Relaxed point defects in Zn3BeS4 (R3m)

Each is one defect in a periodic cell, named by the atoms that it adds and removes. Nearby atoms may have rearranged, and its site needn't be the most stable one. Unless it was free, the lattice is the bulk crystal's, which may come from another functional.

Ge in place of one S atom (Be7GeS27Zn21), loosely relaxed in r2SCAN:
56
Lattice="-9.3052 3.2234 0 -1.8611 9.6703 0 0 -4.2979 -12.1986" pbc="T T T"
Zn -1.788 -1.033 -12.188
Zn -9.266 5.415 -12.196
Zn -5.471 -1.024 -12.087
Zn -3.656 2.182 -12.144
S -1.835 -3.177 -11.374
S -7.374 0.041 -11.374
S -9.193 3.237 -11.434
S -5.546 3.222 -11.382
S -1.807 3.342 -11.441
S -7.374 6.468 -11.351
S -3.55 0.086 -11.118
Be -7.445 0.021 -9.266
Be -9.138 3.167 -9.328
Be -5.53 3.267 -9.282
Be -1.827 3.41 -9.342
Be -7.425 6.429 -9.265
Be -3.7 6.467 -9.274
Be -3.944 -0.116 -9.037
Ge -1.6 1.237 -8.764
S -9.268 1.053 -8.662
S -7.346 4.283 -8.67
S -3.702 4.378 -8.671
S -9.254 7.594 -8.686
S -5.634 1.103 -8.594
S -5.611 7.476 -8.581
Zn -2.254 0.837 -6.45
Zn -9.374 7.469 -6.371
Zn -0.054 -2.182 -6.336
Zn -5.699 1.059 -6.264
Zn -7.525 4.257 -6.347
Zn -3.763 4.266 -6.344
Zn -5.657 7.422 -6.25
S -9.509 5.258 -5.692
S -5.649 5.278 -5.451
S -1.902 5.337 -5.481
S -7.518 8.549 -5.484
S -1.931 -1.184 -5.431
S -7.534 2.139 -5.434
S -3.842 2.137 -5.431
Zn -9.382 5.359 -3.326
Zn -1.865 5.375 -3.164
Zn -7.465 8.582 -3.171
Zn -3.738 2.139 -3.123
Zn -7.436 2.164 -3.113
Zn -5.575 5.342 -3.138
Zn -3.722 8.555 -3.121
S -9.317 3.262 -2.368
S -7.487 6.404 -2.42
S -1.864 3.224 -2.319
S -3.72 6.413 -2.265
S -5.588 9.645 -2.322
S -9.307 9.674 -2.317
S -5.563 3.225 -2.22
Zn -9.264 3.327 -0.063
Zn -7.384 6.445 -0.105
Zn -5.535 9.668 -0.007

Ge in place of one S atom (Be7GeS27Zn21, charge +1, atomic moments summing to 0.5 μB), relaxed in r2SCAN:
56
Lattice="-9.3052 3.2234 0 -1.8611 9.6703 0 0 -4.2979 -12.1986" pbc="T T T"
Zn -3.744 2.058 -12.133
Zn -9.289 5.244 -12.115
S -1.888 -3.272 -11.356
S -7.433 -0.077 -11.384
S -3.812 -0.131 -11.438
S -9.215 3.063 -11.419
S -5.55 3.215 -11.371
S -7.463 6.388 -11.364
S -1.859 2.611 -10.802
Be -3.92 -0.071 -9.34
Be -7.45 0.054 -9.266
Be -9.09 3.143 -9.324
Be -5.567 3.234 -9.285
Be -7.407 6.406 -9.281
Be -3.745 6.518 -9.252
Be -1.844 3.827 -9.21
Ge -1.856 0.86 -8.957
S -9.284 1.057 -8.656
S -5.636 1.101 -8.693
S -7.357 4.285 -8.663
S -5.634 7.504 -8.655
S -3.732 4.431 -8.602
S -9.257 7.638 -8.599
Zn -5.594 1.1 -6.366
Zn -9.308 1.099 -6.329
Zn -1.851 1.164 -6.307
Zn -7.407 4.31 -6.331
Zn -3.723 4.358 -6.267
Zn -5.605 7.546 -6.324
Zn -9.294 7.597 -6.266
S -1.867 -1.016 -5.542
S -7.446 2.168 -5.499
S -3.733 2.183 -5.521
S -9.268 5.412 -5.526
S -5.576 5.414 -5.455
S -7.428 8.654 -5.453
S -1.86 5.415 -5.442
Zn -7.432 2.109 -3.193
Zn -3.706 2.15 -3.192
Zn -9.295 5.385 -3.207
Zn -3.758 8.576 -3.199
Zn -5.539 5.392 -3.145
Zn -1.858 5.377 -3.129
Zn -7.471 8.613 -3.129
S -9.309 3.206 -2.389
S -5.589 3.213 -2.388
S -7.426 6.436 -2.359
S -1.845 3.21 -2.328
S -3.688 6.467 -2.254
S -5.581 9.678 -2.343
S -9.328 9.675 -2.233
Zn -9.326 3.565 -0.179
Zn -5.628 3.107 -0.103
Zn -7.344 6.372 -0.068
Zn -1.875 3.192 -0.008
Zn -5.61 9.639 -0.041

As in place of one S atom (AsBe7S27Zn21, charge +1), relaxed in r2SCAN:
56
Lattice="-9.3052 3.2234 0 -1.8611 9.6703 0 0 -4.2979 -12.1986" pbc="T T T"
Zn -5.579 5.349 -12.144
S -1.832 3.273 -11.507
S -7.461 0.044 -11.384
S -3.757 0.006 -11.396
S -9.277 3.257 -11.367
S -7.429 6.461 -11.392
S -1.841 -3.201 -11.344
S -5.545 3.197 -11.344
Be -1.874 -2.536 -9.452
Be -1.612 3.304 -9.483
Be -8.731 3.046 -9.436
Be -7.471 -0.051 -9.317
Be -3.954 0.054 -9.316
Be -5.532 3.015 -9.274
Be -7.4 6.48 -9.335
S -7.291 4.307 -8.658
S -9.25 7.55 -8.682
S -5.597 7.614 -8.663
S -5.753 0.985 -8.631
S -9.3 1.184 -8.643
As -2.362 1.459 -8.528
S -3.557 3.516 -8.484
Zn -0.026 -2.124 -6.263
Zn -5.593 1.041 -6.273
Zn -7.452 4.285 -6.308
Zn -9.316 7.503 -6.335
Zn -5.556 7.526 -6.309
Zn -1.933 1.125 -6.207
Zn -3.712 4.153 -6.195
S -1.87 -1.053 -5.46
S -7.453 2.146 -5.489
S -9.298 5.37 -5.489
S -5.556 5.353 -5.535
S -1.874 5.364 -5.528
S -7.441 8.554 -5.495
S -3.799 2.079 -5.268
Zn -7.46 2.155 -3.174
Zn -9.302 5.395 -3.181
Zn -5.578 5.367 -3.199
Zn -1.858 5.369 -3.194
Zn -7.422 8.604 -3.179
Zn -3.731 8.596 -3.142
Zn -3.752 2.13 -2.991
S -9.314 3.252 -2.358
S -3.717 6.436 -2.36
S -7.431 6.453 -2.356
S -9.295 9.666 -2.37
S -5.63 3.243 -2.306
S -1.848 3.236 -2.305
S -5.576 9.636 -2.245
Zn -9.276 3.28 -0.072
Zn -3.711 6.437 -0.056
Zn -7.398 6.47 -0.069
Zn -9.272 9.694 -0.073
Zn -5.616 3.247 -0.02
Zn -1.874 3.262 -0.013

As in place of one S atom (AsBe7S27Zn21, charge +3), loosely relaxed in r2SCAN:
56
Lattice="-9.3052 3.2234 0 -1.8611 9.6703 0 0 -4.2979 -12.1986" pbc="T T T"
Zn -5.555 -1.058 -12.173
Zn -1.822 -1.041 -12.154
Zn -1.856 5.346 -12.169
S -1.835 -3.195 -11.404
S -5.514 3.238 -11.42
S -1.859 3.188 -11.352
S -9.246 3.266 -11.356
S -7.376 6.439 -11.424
S -7.438 0.025 -11.348
S -3.685 0.017 -11.307
Be -4.277 -0.31 -9.426
Be -7.486 0.646 -9.434
Be -5.385 3.28 -9.366
Be -2.001 3.616 -9.369
Be -7.234 6.271 -9.383
Be -8.939 3.322 -9.308
Be -3.721 6.567 -9.348
S -7.126 4.227 -8.719
S -3.698 4.493 -8.651
S -9.235 7.06 -8.706
S -5.608 7.502 -8.654
S -5.597 1.113 -8.642
S -9.307 1.254 -8.646
As -0.969 1.791 -8.323
Zn -7.32 4.157 -6.416
Zn -9.354 7.513 -6.354
Zn -5.674 1.017 -6.282
Zn -9.283 1.058 -6.319
Zn -3.752 4.342 -6.32
Zn -5.686 7.449 -6.317
S -9.467 5.141 -6.143
Zn -2.118 0.913 -5.605
S -5.639 5.335 -5.459
S -1.861 5.34 -5.518
S -7.515 8.535 -5.505
S -7.482 2.125 -5.438
S -3.875 2.199 -5.428
S -3.776 8.412 -5.447
Zn -1.839 5.38 -3.193
Zn -7.48 8.604 -3.171
Zn -7.44 2.132 -3.129
Zn -3.8 2.158 -3.076
Zn -5.573 5.328 -3.146
Zn -3.762 8.497 -3.103
Zn -9.326 5.343 -2.598
S -5.588 9.653 -2.382
S -9.332 3.147 -2.3
S -5.632 3.227 -2.261
S -1.909 3.246 -2.301
S -3.709 6.371 -2.317
S -7.416 6.452 -2.343
S -9.316 9.66 -2.32
Zn -5.537 9.674 -0.081
Zn -3.713 6.433 -0.035
Zn -7.39 6.491 -0.026
Zn -9.258 9.69 -0.019

As in place of one S atom (AsBe7S27Zn21, charge +2, atomic moments summing to 0.6 μB), relaxed in r2SCAN:
56
Lattice="-9.3052 3.2234 0 -1.8611 9.6703 0 0 -4.2979 -12.1986" pbc="T T T"
Zn -5.581 5.359 -12.164
S -1.821 3.241 -11.459
S -7.457 0.027 -11.407
S -3.721 0.018 -11.356
S -5.554 3.203 -11.369
S -9.278 3.256 -11.376
S -7.419 6.477 -11.399
S -1.84 -3.22 -11.347
Be -1.881 -2.532 -9.465
Be -8.72 3.024 -9.455
Be -1.606 3.426 -9.451
Be -7.497 -0.041 -9.344
Be -4.045 0.005 -9.288
Be -5.592 3.026 -9.311
Be -7.4 6.472 -9.347
S -9.308 1.177 -8.656
S -7.307 4.307 -8.665
S -9.235 7.573 -8.668
S -5.609 7.609 -8.659
S -5.795 1 -8.646
As -2.466 1.512 -8.5
S -3.588 3.53 -8.525
Zn -5.639 1.025 -6.299
Zn -9.307 1.095 -6.287
Zn -7.421 4.264 -6.316
Zn -9.304 7.528 -6.326
Zn -5.587 7.526 -6.312
Zn -3.702 4.195 -6.194
Zn -1.868 1.109 -6.013
S -1.866 -1.084 -5.483
S -7.452 2.145 -5.467
S -9.256 5.386 -5.491
S -5.551 5.359 -5.54
S -1.865 5.369 -5.53
S -7.441 8.567 -5.482
S -3.8 2.075 -5.34
Zn -5.57 5.372 -3.199
Zn -1.855 5.37 -3.192
Zn -7.427 8.602 -3.165
Zn -7.441 2.15 -3.142
Zn -9.29 5.382 -3.15
Zn -3.722 8.572 -3.137
Zn -3.733 2.114 -3.01
S -9.311 3.231 -2.358
S -7.422 6.448 -2.362
S -9.296 9.661 -2.362
S -5.594 3.243 -2.321
S -1.845 3.23 -2.318
S -3.709 6.426 -2.35
S -5.565 9.629 -2.268
Zn -9.279 3.258 -0.074
Zn -3.716 6.441 -0.051
Zn -7.403 6.459 -0.077
Zn -9.251 9.697 -0.073
Zn -1.859 3.237 -0.02
Zn -5.585 3.259 -0.028

As in place of one S atom (AsBe16S63Zn48, charge -1), relaxed in r2SCAN:
128
Lattice="-14.8884 0 0 -7.4442 -12.8937 0 -7.4442 4.2979 12.1986" pbc="T T T"
Zn -16.75 -9.677 0
Zn -13.027 -9.677 0
Zn -14.889 -6.452 0
Zn -7.445 -6.437 0.009
Zn -13.024 -3.232 -0.001
Zn -9.294 -3.236 0.011
Zn -5.595 -3.236 0.011
Zn -3.727 -0.007 -0.001
S -20.471 -11.822 0.83
S -16.75 -11.82 0.834
S -13.027 -11.819 0.834
S -9.307 -11.822 0.831
S -18.607 -8.603 0.834
S -14.889 -8.6 0.834
S -11.171 -8.602 0.833
S -7.446 -8.6 0.831
S -16.747 -5.378 0.833
S -13.032 -5.378 0.833
S -9.331 -5.391 0.807
S -5.559 -5.391 0.808
S -14.889 -2.153 0.831
S -11.168 -2.152 0.833
S -3.721 -2.153 0.833
S -7.445 -2.125 0.81
Be -20.473 -11.811 2.924
Be -16.759 -11.821 2.931
Be -13.011 -11.822 2.93
Be -9.308 -11.818 2.925
Be -18.623 -8.602 2.93
Be -14.888 -8.592 2.927
Be -11.156 -8.598 2.93
Be -7.445 -8.598 2.927
Be -16.748 -5.357 2.929
Be -13.029 -5.352 2.93
Be -9.308 -5.371 2.922
Be -5.582 -5.373 2.923
Be -14.884 -2.146 2.925
Be -11.173 -2.142 2.928
Be -7.446 -2.143 2.924
Be -3.716 -2.142 2.929
S -14.885 -10.738 3.55
S -20.456 -7.555 3.545
S -9.321 -7.557 3.545
S -18.566 -4.289 3.544
S -11.207 -4.288 3.545
As -7.445 -4.296 3.517
S -9.331 -1.037 3.545
S -5.556 -1.038 3.545
S -22.337 -10.755 3.551
S -18.61 -10.742 3.551
S -11.164 -10.738 3.551
S -16.747 -7.521 3.55
S -13.031 -7.517 3.55
S -14.889 -4.293 3.551
S -16.733 -1.067 3.55
S -13.037 -1.059 3.551
Zn -7.444 -4.297 5.846
Zn -14.888 -10.751 5.876
Zn -22.332 -10.742 5.88
Zn -18.614 -10.746 5.879
Zn -11.161 -10.747 5.879
Zn -20.487 -7.51 5.868
Zn -16.755 -7.519 5.876
Zn -13.022 -7.519 5.876
Zn -9.29 -7.509 5.868
Zn -18.627 -4.29 5.866
Zn -14.888 -4.293 5.879
Zn -11.15 -4.289 5.868
Zn -16.75 -1.075 5.88
Zn -13.026 -1.074 5.88
Zn -9.302 -1.092 5.868
Zn -5.582 -1.093 5.868
S -24.194 -9.666 6.722
S -20.471 -9.667 6.724
S -16.749 -9.668 6.721
S -13.027 -9.669 6.721
S -18.615 -6.442 6.718
S -14.888 -6.445 6.721
S -11.163 -6.442 6.719
S -16.75 -3.222 6.722
S -13.028 -3.221 6.724
S -18.61 0.002 6.724
S -14.888 0.003 6.722
S -11.165 0.003 6.722
S -7.442 -0.003 6.718
S -22.332 -6.452 6.755
S -20.462 -3.217 6.755
S -9.313 -3.216 6.755
Zn -24.192 -9.676 9.038
Zn -20.475 -9.677 9.039
Zn -16.753 -9.676 9.039
Zn -13.024 -9.674 9.039
Zn -22.335 -6.458 9.046
Zn -18.621 -6.447 9.033
Zn -14.891 -6.446 9.039
Zn -11.16 -6.443 9.033
Zn -20.465 -3.223 9.047
Zn -16.749 -3.223 9.037
Zn -13.032 -3.221 9.039
Zn -9.313 -3.221 9.046
Zn -18.605 -0.002 9.039
Zn -14.889 -0.002 9.041
Zn -11.171 -0.002 9.038
Zn -7.442 -0.012 9.033
S -26.054 -8.593 9.877
S -22.333 -8.6 9.878
S -18.611 -8.595 9.878
S -14.889 -8.597 9.878
S -24.193 -5.371 9.887
S -20.475 -5.373 9.887
S -16.754 -5.374 9.877
S -13.027 -5.373 9.878
S -22.333 -2.152 9.887
S -18.608 -2.148 9.877
S -14.891 -2.149 9.88
S -11.17 -2.148 9.876
S -20.473 1.073 9.879
S -16.749 1.074 9.881
S -13.028 1.073 9.881
S -9.302 1.071 9.877
Zn -22.332 -8.594 12.185
Zn -16.752 -5.372 12.196
Zn -13.027 -5.371 12.197
Zn -18.619 -2.158 12.184
Zn -11.16 -2.158 12.184
Zn -9.308 1.065 12.196
Zn -18.606 4.292 12.197
Zn -7.445 4.294 12.196

As in place of one S atom (AsBe16S63Zn48, atomic moments summing to 0.6 μB), relaxed in r2SCAN:
128
Lattice="-14.8884 0 0 -7.4442 -12.8937 0 -7.4442 4.2979 12.1986" pbc="T T T"
Zn -7.443 -6.447 0.013
Zn -9.296 -3.227 0.013
Zn -5.586 -3.23 0.01
S -20.471 -11.823 0.83
S -16.75 -11.815 0.821
S -13.023 -11.814 0.821
S -9.304 -11.824 0.83
S -18.607 -8.603 0.821
S -14.887 -8.598 0.818
S -11.168 -8.602 0.823
S -7.444 -8.6 0.833
S -16.741 -5.377 0.819
S -13.03 -5.376 0.822
S -5.573 -5.381 0.842
S -14.886 -2.152 0.83
S -11.164 -2.152 0.834
S -3.72 -2.153 0.831
S -7.441 -2.134 0.83
S -9.308 -5.376 0.851
Be -20.471 -11.818 2.922
Be -16.758 -11.796 2.915
Be -13.016 -11.795 2.915
Be -9.299 -11.814 2.921
Be -18.597 -8.609 2.916
Be -14.887 -8.591 2.914
Be -11.175 -8.611 2.918
Be -7.442 -8.594 2.924
Be -16.725 -5.367 2.914
Be -13.049 -5.371 2.916
Be -14.888 -2.141 2.922
Be -11.166 -2.143 2.924
Be -7.44 -2.061 2.943
Be -3.715 -2.143 2.922
Be -20.395 -5.41 2.959
Be -9.383 -5.41 2.972
S -22.328 -10.741 3.548
S -18.611 -10.741 3.541
S -14.887 -10.733 3.536
S -11.162 -10.743 3.542
S -20.435 -7.558 3.539
S -9.337 -7.557 3.543
S -16.74 -7.518 3.535
S -13.03 -7.522 3.536
S -18.553 -4.301 3.537
S -14.884 -4.29 3.541
S -11.221 -4.302 3.543
As -7.437 -4.287 3.489
S -16.746 -1.066 3.547
S -13.027 -1.071 3.548
S -9.318 -1.021 3.536
S -5.562 -1.02 3.534
Zn -5.581 -1.05 5.849
Zn -22.332 -10.747 5.874
Zn -18.61 -10.744 5.868
Zn -14.887 -10.739 5.863
Zn -11.167 -10.747 5.869
Zn -20.452 -7.537 5.854
Zn -16.745 -7.524 5.862
Zn -13.031 -7.523 5.863
Zn -9.326 -7.539 5.858
Zn -18.586 -4.308 5.851
Zn -14.889 -4.298 5.868
Zn -11.192 -4.307 5.858
Zn -16.746 -1.073 5.874
Zn -13.028 -1.072 5.874
Zn -9.305 -1.047 5.851
Zn -7.455 -4.314 6.043
S -24.195 -9.677 6.725
S -20.47 -9.674 6.722
S -16.749 -9.668 6.715
S -13.026 -9.667 6.716
S -22.333 -6.486 6.715
S -18.607 -6.446 6.71
S -14.888 -6.444 6.715
S -11.17 -6.446 6.714
S -20.451 -3.21 6.699
S -16.745 -3.22 6.724
S -13.034 -3.218 6.725
S -9.335 -3.204 6.708
S -18.608 0.002 6.722
S -14.888 0.002 6.727
S -11.168 0.005 6.721
S -7.442 0.007 6.712
Zn -24.196 -9.679 9.042
Zn -20.469 -9.679 9.04
Zn -16.747 -9.671 9.033
Zn -13.026 -9.67 9.034
Zn -22.334 -6.462 9.044
Zn -18.604 -6.455 9.029
Zn -11.174 -6.452 9.033
Zn -14.889 -6.45 9.033
Zn -20.459 -3.22 9.033
Zn -16.74 -3.226 9.04
Zn -13.037 -3.223 9.042
Zn -9.316 -3.217 9.041
Zn -18.604 0.005 9.039
Zn -14.887 -0.001 9.044
Zn -11.168 0.007 9.039
Zn -7.441 0.009 9.031
S -26.054 -8.595 9.878
S -22.332 -8.6 9.873
S -18.609 -8.597 9.875
S -14.887 -8.595 9.876
S -24.195 -5.37 9.86
S -20.47 -5.372 9.859
S -16.75 -5.374 9.876
S -13.029 -5.372 9.875
S -22.33 -2.147 9.857
S -18.605 -2.146 9.875
S -14.89 -2.145 9.891
S -11.172 -2.144 9.873
S -20.468 1.077 9.876
S -16.747 1.073 9.89
S -13.027 1.073 9.888
S -9.302 1.076 9.876
Zn -22.331 -8.592 12.188
Zn -24.192 -5.374 12.18
Zn -20.471 -5.374 12.178
Zn -16.747 -5.378 12.194
Zn -13.029 -5.377 12.194
Zn -22.329 -2.155 12.177
Zn -18.608 -2.153 12.194
Zn -11.162 -2.154 12.191
Zn -20.468 1.073 12.195
Zn -9.304 1.072 12.194
Zn -18.609 4.293 12.196
Zn -11.165 4.291 12.193
Zn -7.443 4.294 12.194
